Relaxed point defects in Li2MgAl20 (I4mm)

Each is one defect in a periodic cell, named by the atoms that it adds and removes. Nearby atoms may have rearranged, and its site needn't be the most stable one. Unless it was free, the lattice is the bulk crystal's, which may come from another functional.

One interstitial H atom (Al80HLi8Mg4), relaxed in r2SCAN with the lattice free:
93
Lattice="-5.6206 -0.0038 -0.0025 -0.0038 -5.6206 0.0025 -1.3834 1.3834 47.501" pbc="T T T"
Li -2.821 -2.811 0.022
Li -0.01 -2.811 0.022
Li -2.817 -0.001 0.02
Li -0.006 -0.002 0.021
Al -4.222 -4.221 2.135
Al -1.413 -4.219 2.134
Al -4.22 -1.412 2.135
Al -1.411 -1.411 2.135
Al -5.625 -2.821 4.146
Al -2.813 -2.819 4.148
Al -5.622 -0.011 4.147
Al -2.812 -0.008 4.146
Al -4.219 -4.226 6.219
Al -1.408 -4.224 6.218
Al -4.218 -1.415 6.219
Al -1.406 -1.413 6.219
Al -5.622 -2.823 8.238
Al -2.811 -2.821 8.241
Al -5.62 -0.013 8.24
Al -2.81 -0.011 8.238
Al -4.216 -4.229 10.268
Al -1.406 -4.226 10.267
Al -4.214 -1.418 10.266
Al -1.403 -1.416 10.268
Al -5.618 -2.824 12.283
Al -2.809 -2.823 12.284
Al -5.617 -0.015 12.283
Al -2.808 -0.014 12.283
Al -4.214 -4.231 14.31
Al -1.404 -4.228 14.309
Al -4.212 -1.421 14.308
Al -1.402 -1.418 14.31
Al -5.616 -2.828 16.337
Al -2.806 -2.826 16.339
Al -5.615 -0.017 16.336
Al -2.804 -0.016 16.337
Al -4.211 -4.233 18.367
Al -1.401 -4.231 18.366
Al -4.21 -1.423 18.363
Al -1.399 -1.421 18.367
Al -5.614 -2.83 20.391
Al -2.803 -2.829 20.393
Al -5.612 -0.021 20.39
Al -2.802 -0.018 20.391
Al -4.209 -4.235 22.412
Al -1.399 -4.233 22.411
Al -4.207 -1.425 22.41
Al -1.397 -1.423 22.412
Al -5.612 -2.833 24.439
Al -2.801 -2.831 24.442
Al -5.609 -0.023 24.439
Al -2.799 -0.02 24.439
Al -4.206 -4.238 26.467
Al -1.395 -4.237 26.466
Al -4.203 -1.429 26.464
Al -1.394 -1.426 26.467
Al -5.603 -2.83 28.536
Al -2.804 -2.828 28.539
Al -5.602 -0.03 28.535
Al -2.802 -0.029 28.536
Al -1.392 -4.24 30.511
Al -4.202 -4.242 30.57
Al -4.2 -1.432 30.577
Al -1.39 -1.431 30.57
Li -5.616 -2.859 32.732
Li -2.776 -2.856 32.734
Li -5.613 -0.019 32.73
Li -2.773 -0.016 32.732
H -1.381 -4.251 33.086
Al -4.194 -1.439 34.834
Al -4.19 -4.252 34.892
Al -1.382 -4.25 34.864
Al -1.38 -1.442 34.892
Mg -5.595 -2.843 37.06
Mg -2.789 -2.843 37.061
Mg -5.595 -0.038 37.058
Mg -2.789 -0.037 37.06
Al -4.197 -4.246 39.305
Al -1.386 -4.246 39.27
Al -4.196 -1.436 39.289
Al -1.386 -1.435 39.305
Al -5.604 -2.841 41.306
Al -2.795 -2.838 41.307
Al -5.601 -0.031 41.304
Al -2.791 -0.028 41.306
Al -4.203 -4.242 43.405
Al -1.392 -4.24 43.398
Al -4.201 -1.431 43.394
Al -1.391 -1.429 43.405
Al -5.608 -2.833 45.402
Al -2.8 -2.832 45.405
Al -5.608 -0.025 45.402
Al -2.799 -0.024 45.402
